Relaxed point defects in Si8Ge (P21)

Each is one defect in a periodic cell, named by the atoms that it adds and removes. Nearby atoms may have rearranged, and its site needn't be the most stable one. Unless it was free, the lattice is the bulk crystal's, which may come from another functional.

One interstitial Si atom (Ge8Si65, charge +1, atomic moments summing to 0.4 μB), loosely relaxed in r2SCAN+rVV10:
73
Lattice="8.7382 -5.3421 -0.0058 8.7382 5.3421 -0.0058 -3.4972 0 15.83" pbc="T T T"
Si 11.833 -2.293 0.28
Si 11.823 3.046 0.296
Si 7.446 -3.647 0.412
Si 7.441 1.716 0.433
Si 9.225 0.405 1.239
Si 4.763 -0.989 1.308
Si 13.484 -0.979 1.328
Si 0.48 0.389 1.263
Si 11.034 -3.609 2.017
Si 11.022 1.75 2.047
Si 6.503 -2.343 2.117
Si 6.495 3.023 2.142
Si 8.243 -1.004 2.849
Si 8.269 4.314 2.888
Si 3.963 0.393 3.04
Si 12.682 0.406 3.068
Si 10.09 -2.173 3.606
Si 10.054 3.086 3.706
Si 5.758 -3.679 3.929
Si 5.757 1.652 3.917
Si 7.513 0.255 4.65
Si 7.572 -5.04 4.657
Si 2.498 -0.453 4.685
Si 11.24 -0.445 4.722
Si 9.681 -3.953 5.042
Ge 9.587 1.298 5.245
Ge 5.219 -2.696 6.064
Ge 5.227 2.629 6.056
Si 6.767 -0.908 6.538
Si 3.156 -1.612 6.637
Si 11.956 -1.563 6.631
Si 6.751 4.445 6.607
Ge 0.624 -0.259 6.923
Si 10.162 -2.933 7.207
Si 10.079 2.374 7.323
Si 5.657 -4.441 7.683
Si 5.65 0.856 7.66
Si 8.293 -1.833 8.076
Si 8.109 3.399 8.294
Si 3.792 -0.303 8.458
Si 12.543 -0.264 8.467
Si 2.026 1.084 9.099
Si 10.752 1.071 9.136
Si 7.204 -3.599 9.22
Si 7.109 1.577 9.349
Ge 8.777 -0.117 9.712
Ge -0.008 -0.049 9.76
Ge 4.377 -1.412 10.507
Ge 4.386 3.944 10.507
Si 2.775 2.167 11.043
Si 2.759 -3.179 11.06
Si 6.471 -2.435 11.107
Si 6.459 2.914 11.151
Si -0.495 -1.054 11.909
Si 8.25 -1.064 11.854
Si 3.943 0.381 12.051
Si 12.679 0.38 12.059
Si 1.336 -2.299 12.719
Si 10.073 -2.308 12.691
Si 5.735 -3.726 12.883
Si 5.717 1.621 12.914
Si 7.505 0.325 13.626
Si 11.717 -0.951 13.719
Si 2.993 -0.943 13.723
Si -1.239 0.328 13.665
Si 0.523 1.674 14.443
Si 9.248 1.673 14.444
Si 4.789 -2.293 14.506
Si 4.775 3.055 14.526
Si 6.561 -0.971 15.339
Si 6.552 4.368 15.357
Si 2.197 0.371 15.462
Si 10.917 0.365 15.46

One interstitial Si atom (Ge8Si65, charge -1, atomic moments summing to 0.4 μB), loosely relaxed in r2SCAN+rVV10:
73
Lattice="8.7382 -5.3421 -0.0058 8.7382 5.3421 -0.0058 -3.4972 0 15.83" pbc="T T T"
Si 11.787 3.026 0.317
Si 11.757 -2.339 0.376
Si 7.39 1.722 0.438
Si 7.403 -3.676 0.453
Si 9.134 0.361 1.219
Si 4.766 -1.019 1.297
Si 0.447 0.342 1.268
Si 13.438 -1.011 1.362
Si 10.934 1.663 2.001
Si 10.961 -3.686 2.12
Si 6.468 -2.378 2.169
Si 6.47 3.015 2.183
Si 8.231 -1.044 2.874
Si 8.251 4.318 2.935
Si 3.962 0.31 3.052
Si 12.576 0.366 3.076
Si 9.974 2.944 3.673
Si 10.01 -2.302 3.801
Si 5.652 -3.748 3.948
Si 5.727 1.628 3.958
Si 2.653 -0.846 4.611
Si 7.509 -5.035 4.696
Si 7.486 0.221 4.681
Si 11.182 -0.494 4.763
Ge 9.562 1.241 5.298
Ge 2.217 1.319 5.375
Si 8.525 -3.092 5.506
Ge 5.253 -2.772 6.136
Ge 5.254 2.665 6.101
Si 6.805 -0.969 6.574
Si 6.819 4.447 6.572
Si 3.228 -1.698 6.678
Si 11.966 -1.551 6.688
Si 10.131 2.38 7.334
Si 10.127 -2.831 7.375
Si 5.737 -4.478 7.734
Si 5.7 0.881 7.666
Si 8.305 3.568 8.148
Si 8.278 -1.698 8.245
Si 3.81 -0.252 8.422
Si 12.565 -0.228 8.504
Si 2.045 1.1 9.117
Si 10.756 1.083 9.153
Si 7.232 -3.558 9.284
Si 7.163 1.81 9.259
Ge 0.042 -0.016 9.74
Ge 8.716 0.051 9.816
Ge 4.356 -1.378 10.493
Ge 4.33 3.963 10.549
Si 2.738 -3.138 11.061
Si 6.44 -2.401 11.146
Si 2.727 2.177 11.069
Si 6.431 2.962 11.144
Si -0.512 -1.01 11.875
Si 8.206 -1.015 11.905
Si 3.92 0.392 12.057
Si 12.625 0.408 12.079
Si 1.294 -2.285 12.721
Si 10.024 -2.289 12.724
Si 5.69 -3.715 12.9
Si 5.707 1.626 12.899
Si 2.966 -0.94 13.726
Si 11.679 -0.939 13.738
Si -1.275 0.336 13.665
Si 7.458 0.317 13.686
Si 4.733 -2.319 14.537
Si 0.46 1.686 14.485
Si 9.215 1.672 14.459
Si 4.741 3.048 14.518
Si 6.507 -1.012 15.368
Si 6.525 4.348 15.352
Si 10.868 0.345 15.494
Si 2.154 0.371 15.458

One interstitial Si atom (Ge8Si65, charge -3, atomic moments summing to 0.3 μB), loosely relaxed in r2SCAN+rVV10:
73
Lattice="8.7382 -5.3421 -0.0058 8.7382 5.3421 -0.0058 -3.4972 0 15.83" pbc="T T T"
Si 11.795 -2.319 0.297
Si 11.784 3.057 0.307
Si 7.434 -3.691 0.455
Si 7.319 1.734 0.505
Si 9.074 0.362 1.25
Si 13.42 -0.956 1.31
Si 0.482 0.354 1.285
Si 4.773 -1.066 1.374
Si 2.328 1.662 2.036
Si 10.771 1.806 1.959
Si 6.535 -2.408 2.202
Si 6.403 3.114 2.311
Si 12.541 0.621 2.829
Si 8.337 -1.128 2.944
Si 8.234 4.38 2.989
Si 4.002 0.343 3.098
Si 10.231 -2.284 3.69
Si 10.009 3.088 3.755
Si 5.725 -3.762 3.993
Si 5.781 1.602 4.02
Si 13.917 -0.737 4.408
Si 2.586 -0.547 4.748
Si 11.421 -0.502 4.652
Si 7.593 0.194 4.704
Si 7.686 -4.92 4.779
Ge 9.706 1.235 5.267
Ge 1.107 1.296 5.282
Ge 5.276 -2.727 6.11
Ge 5.242 2.529 6.219
Si 6.757 4.452 6.505
Si 6.814 -0.929 6.596
Si 3.242 -1.647 6.687
Si 11.976 -1.568 6.679
Si 10.166 2.382 7.32
Si 10.234 -2.94 7.354
Si 5.712 -4.484 7.676
Si 5.71 0.784 7.777
Si 8.332 -1.831 8.135
Si 8.288 3.528 8.1
Si 3.825 -0.336 8.515
Si 12.592 -0.27 8.495
Si 2.044 1.029 9.144
Si 10.794 1.067 9.137
Si 7.214 -3.592 9.243
Si 7.239 1.739 9.265
Ge 0.009 -0.071 9.722
Ge 8.789 -0.068 9.731
Ge 4.359 3.911 10.536
Ge 4.328 -1.44 10.571
Si 6.446 -2.44 11.122
Si 2.733 2.135 11.07
Si 11.45 2.139 11.093
Si 6.45 2.882 11.144
Si 8.226 -1.057 11.869
Si -0.529 -1.049 11.869
Si 3.899 0.359 12.107
Si 12.636 0.351 12.072
Si 1.275 -2.302 12.743
Si 10.03 -2.327 12.713
Si 5.679 -3.731 12.885
Si 5.691 1.598 12.92
Si -1.303 0.313 13.639
Si 11.704 -0.989 13.733
Si 7.46 0.299 13.664
Si 2.94 -0.961 13.777
Si 4.739 -2.323 14.538
Si 0.443 1.638 14.45
Si 9.198 1.656 14.47
Si 4.742 3.01 14.562
Si 6.522 4.348 15.346
Si 6.503 -1.001 15.375
Si 10.898 0.345 15.447
Si 2.111 0.359 15.508

Ge in place of one Si atom (Ge9Si63, charge -2), loosely relaxed in r2SCAN+rVV10:
72
Lattice="8.7382 -5.3421 -0.0058 8.7382 5.3421 -0.0058 -3.4972 0 15.83" pbc="T T T"
Si 11.803 -2.337 0.341
Si 11.8 3.031 0.328
Si 7.379 -3.659 0.444
Si 7.454 1.653 0.455
Si 13.488 -0.996 1.315
Si 0.383 0.338 1.251
Si 9.212 0.335 1.31
Si 4.733 -1.004 1.375
Si 10.899 -3.678 2.023
Si 11.014 1.713 2.077
Si 6.49 2.981 2.116
Si 6.505 -2.331 2.182
Si 8.251 4.241 2.917
Si 8.23 -1.003 3.01
Si 3.822 0.356 3.064
Si 12.674 0.354 3.075
Si 10.04 -2.3 3.709
Ge 4.837 2.388 3.755
Si 10.045 3.005 3.764
Si 5.734 -3.721 3.944
Si 7.509 -5.122 4.68
Si 11.289 -0.573 4.73
Si 2.463 -0.534 4.748
Si 7.433 0.446 4.675
Ge 9.605 -4.082 5.273
Ge 9.655 1.168 5.292
Ge 5.263 -2.699 6.089
Ge 5.24 2.581 6.171
Si 6.855 -0.91 6.506
Si 6.767 4.405 6.58
Si 3.228 -1.607 6.675
Si 11.965 -1.618 6.723
Si 10.159 -2.953 7.332
Si 10.189 2.373 7.303
Si 5.695 -4.47 7.686
Si 5.723 0.811 7.705
Si 8.295 -1.811 8.132
Si 8.323 3.528 8.108
Si 3.836 -0.297 8.497
Si 12.559 -0.258 8.495
Si 2.049 1.058 9.135
Si 10.785 1.083 9.147
Si 7.216 -3.6 9.249
Si 7.231 1.743 9.235
Ge 0.028 -0.056 9.719
Ge 8.776 -0.054 9.726
Ge 4.367 -1.42 10.548
Ge 4.377 3.932 10.532
Si 6.467 -2.442 11.133
Si 2.754 2.155 11.066
Si 11.495 2.15 11.086
Si 6.471 2.9 11.118
Si -0.501 -1.041 11.861
Si 8.242 -1.049 11.864
Si 3.92 0.37 12.089
Si 12.676 0.362 12.089
Si 1.306 -2.296 12.72
Si 10.054 -2.309 12.719
Si 5.727 -3.733 12.911
Si 5.72 1.603 12.888
Si 11.712 -0.96 13.748
Si -1.246 0.306 13.667
Si 7.475 0.303 13.659
Si 2.971 -0.966 13.759
Si 9.197 1.686 14.444
Si 4.768 -2.319 14.547
Si 0.499 1.662 14.478
Si 4.768 3.009 14.531
Si 6.546 -1.002 15.382
Si 10.855 0.375 15.448
Si 6.53 4.34 15.36
Si 2.168 0.344 15.504

One interstitial Si atom (Ge16Si129, charge +3, atomic moments summing to 0.5 μB), relaxed in r2SCAN+rVV10:
145
Lattice="8.7382 -10.6841 -0.0058 8.7382 10.6841 -0.0058 -3.4972 0 15.83" pbc="T T T"
Si 3.07 -2.328 0.325
Si 11.81 -2.317 0.313
Si 3.065 3.02 0.317
Si 11.808 3.016 0.321
Si 7.435 -9.013 0.447
Si 7.423 -3.674 0.445
Si 7.426 1.671 0.445
Si 7.435 7.006 0.44
Si 9.203 -4.992 1.26
Si 4.733 -1.011 1.346
Si 13.475 -1.001 1.338
Si 0.465 0.347 1.275
Si 9.204 0.354 1.27
Si 4.737 4.326 1.332
Si 13.472 4.345 1.346
Si 9.208 5.69 1.274
Si 2.278 1.692 2.048
Si 10.99 -3.634 2.05
Si 6.477 -2.367 2.15
Si 10.997 1.707 2.056
Si 6.481 2.98 2.149
Si 10.995 7.05 2.053
Si 6.487 8.332 2.131
Si 6.467 -7.711 2.151
Si 8.261 -6.402 2.893
Si 8.239 -1.054 2.898
Si 8.255 4.271 2.899
Si 8.264 9.614 2.9
Si 3.902 -4.976 3.095
Si 12.659 -4.969 3.057
Si 3.919 0.355 3.097
Si 12.658 0.373 3.08
Si 10.008 -7.701 3.697
Si 1.308 -2.306 3.721
Si 10.044 -2.282 3.696
Si 10.047 3.04 3.716
Si 5.712 -3.706 3.941
Si 5.733 1.62 3.93
Si 14.465 1.637 3.949
Si 5.757 6.951 3.902
Si 16.237 0.24 4.647
Si 11.208 -5.864 4.708
Si 7.443 -5.149 4.666
Si 2.49 -0.534 4.74
Si 11.216 -0.507 4.718
Si 7.518 0.245 4.678
Si 11.211 4.828 4.735
Si 7.523 5.576 4.676
Ge 9.517 -4.053 5.238
Ge 0.871 1.227 5.287
Ge 9.6 1.268 5.285
Ge 9.603 6.605 5.277
Ge 5.288 8.011 6.035
Ge 5.206 -2.728 6.085
Ge 5.223 2.605 6.067
Ge 13.924 2.624 6.081
Si 12.025 -4.298 6.544
Si 6.746 -0.919 6.541
Si 6.767 4.396 6.541
Si 6.742 -6.275 6.573
Si 6.818 9.84 6.601
Si 3.192 -1.61 6.678
Si 11.941 -1.533 6.679
Si 3.167 3.644 6.676
Si 11.916 3.752 6.672
Si 1.416 -2.965 7.324
Si 10.111 -2.918 7.338
Si 1.357 2.349 7.342
Si 10.146 2.392 7.321
Si 5.665 -4.478 7.69
Si 5.662 0.859 7.701
Si 14.404 0.896 7.701
Si 5.713 6.181 7.699
Si 8.261 -7.157 8.117
Si 8.278 3.532 8.121
Si 8.303 8.872 8.128
Si 8.219 -1.772 8.157
Si 3.806 -5.628 8.497
Si 3.811 -0.301 8.495
Si 12.567 -0.271 8.529
Si 3.816 4.983 8.541
Si 2.027 -4.274 9.146
Si 2.034 1.049 9.148
Si 10.77 1.079 9.136
Si 10.763 -4.281 9.167
Si 7.189 1.745 9.24
Si 7.193 -8.938 9.267
Si 7.188 -3.61 9.251
Si 7.204 7.109 9.278
Ge 8.734 -5.412 9.716
Ge 0.009 -0.052 9.743
Ge 8.757 -0.031 9.743
Ge 8.744 5.288 9.72
Ge 4.366 -6.751 10.534
Ge 4.362 -1.424 10.537
Ge 13.12 -1.401 10.552
Ge 4.38 3.886 10.64
Si 6.451 -7.768 11.139
Si 2.746 -3.193 11.077
Si 11.507 -3.166 11.08
Si 6.454 -2.435 11.134
Si 2.727 2.123 11.087
Si 11.493 2.16 11.067
Si 6.489 2.885 11.148
Si 6.457 8.26 11.157
Si 8.238 -6.391 11.87
Si -0.497 -1.044 11.88
Si 8.227 -1.042 11.863
Si 8.239 4.301 11.865
Si 3.924 -4.974 12.094
Si 3.924 0.353 12.099
Si 12.661 0.382 12.097
Si 3.92 5.73 12.112
Si 1.317 -2.306 12.723
Si 10.041 -2.292 12.715
Si 1.309 3.034 12.726
Si 10.056 3.044 12.709
Si 5.719 -9.075 12.911
Si 5.712 -3.739 12.906
Si 5.707 1.594 12.915
Si 5.724 6.945 12.917
Si 7.49 -5.03 13.651
Si 11.712 -0.964 13.744
Si -1.249 0.31 13.665
Si 7.492 0.309 13.66
Si 7.492 5.645 13.662
Si 2.971 -6.306 13.751
Si 2.967 -0.972 13.759
Si 2.967 4.369 13.754
Si 4.761 -7.661 14.534
Si 0.495 -3.678 14.463
Si 9.235 -3.677 14.456
Si 4.763 -2.324 14.536
Si 0.498 1.66 14.468
Si 9.236 1.673 14.453
Si 4.764 3.02 14.536
Si 4.762 8.367 14.538
Si 6.54 -6.343 15.353
Si -2.191 -1.005 15.362
Si 6.537 -1 15.362
Si 6.542 4.338 15.364
Si 2.159 -4.996 15.485
Si 2.162 0.345 15.493
Si 10.894 0.355 15.479
Si 2.162 5.697 15.483
